Relaxed structures: Im-3m Cs(110) on I41/amd Sn(101)

5 cells of Cs(110) on 7 of Sn(101), with [1-13] along [31-3]; the film is strained by +2.1% and −0.9% in the plane and −0.6% along its normal. The learned potential PET-MAD placed the film on the substrate, for up to three pairs of terminations. DFT then relaxed up to 6 Å on each side of the interface, with the rest of the substrate held and the rest of the film rigid, and the same atoms of each slab alone.

The interface (Cs15Sn70), relaxed in r2SCAN+rVV10:
85
Lattice="5.5704 8.7727 0 -12.6975 4.3863 0 0 0 38.4" pbc="T T F"
Sn -8.738 3.974 7.564
Sn -4.315 3.974 7.564
Sn 0.109 3.974 7.564
Sn -8.165 8.36 7.564
Sn -3.741 8.36 7.564
Sn 0.682 8.36 7.564
Sn 5.106 8.36 7.564
Sn -2.705 1.502 8.169
Sn -10.979 5.889 8.169
Sn -6.555 5.889 8.169
Sn -2.131 5.889 8.169
Sn 2.292 5.889 8.169
Sn -5.982 10.275 8.169
Sn -1.558 10.275 8.169
Sn -5.43 2.998 10.231
Sn -1.006 2.998 10.231
Sn -9.28 7.385 10.231
Sn -4.857 7.385 10.231
Sn -0.433 7.385 10.231
Sn 3.991 7.385 10.231
Sn -4.283 11.771 10.231
Sn -12.056 4.948 10.896
Sn -7.633 4.948 10.896
Sn -3.209 4.948 10.896
Sn 1.215 4.948 10.896
Sn -7.059 9.334 10.896
Sn -2.635 9.334 10.896
Sn 1.788 9.334 10.896
Sn -2.13 2.013 13.025
Sn -10.404 6.4 13.025
Sn -5.98 6.4 13.025
Sn -1.557 6.4 13.025
Sn 2.867 6.4 13.025
Sn -5.407 10.786 13.025
Sn -0.983 10.786 13.025
Sn -8.765 3.955 13.724
Sn -4.342 3.955 13.724
Sn 0.082 3.955 13.724
Sn -8.192 8.341 13.724
Sn -3.769 8.341 13.724
Sn 0.655 8.341 13.724
Sn 5.079 8.341 13.724
Sn -11.549 5.443 15.798
Sn -7.16 5.381 15.834
Sn 1.704 5.411 15.824
Sn -2.75 5.463 15.827
Sn -2.139 9.801 15.796
Sn -6.676 9.746 15.952
Sn 2.168 9.729 15.952
Sn -1.18 2.931 16.562
Sn -4.41 11.68 16.628
Sn -9.332 7.375 16.747
Sn -5.045 7.286 16.827
Sn 3.851 7.332 16.802
Sn -0.501 7.375 16.768
Sn -5.579 2.929 16.877
Sn 0.623 4.528 18.456
Sn -12.474 4.572 18.458
Sn -8.162 4.556 18.51
Sn -3.663 4.617 18.531
Sn -3.111 8.934 18.454
Sn -7.515 8.952 18.801
Sn 1.287 9.032 18.803
Sn -1.889 2.179 19.398
Sn 2.759 6.402 19.425
Sn -10.417 6.545 19.439
Sn -1.512 6.509 19.499
Sn -5.263 10.967 19.453
Sn -5.985 6.4 19.571
Sn -1.122 10.828 19.569
Cs 4.913 8.124 21.998
Cs -4.171 3.379 22.067
Cs 0.72 4.614 22.133
Cs -3.653 8.54 22.08
Cs -8.448 4.812 22.155
Cs -0.999 2.12 26.619
Cs -4.964 5.63 26.619
Cs -0.197 8.261 26.619
Cs -8.929 9.139 26.619
Cs -4.162 11.77 26.619
Cs -5.364 2.558 30.943
Cs -0.597 5.189 30.943
Cs -9.329 6.067 30.943
Cs 4.171 7.821 30.943
Cs -4.562 8.699 30.943

The strained slab of Im-3m Cs(110) alone (Cs15), relaxed in r2SCAN+rVV10:
15
Lattice="5.5704 8.7727 0 -12.6975 4.3863 0 0 0 22.4" pbc="T T F"
Cs -5.446 2.543 6.873
Cs -0.678 5.174 6.873
Cs -9.411 6.052 6.873
Cs 4.089 7.806 6.873
Cs -4.643 8.683 6.873
Cs -1.08 2.104 11.203
Cs -5.045 5.613 11.203
Cs -0.277 8.245 11.203
Cs -9.009 9.122 11.203
Cs -4.242 11.754 11.203
Cs -5.445 2.541 15.527
Cs -0.677 5.173 15.527
Cs -9.41 6.05 15.527
Cs 4.091 7.805 15.527
Cs -4.642 8.682 15.527
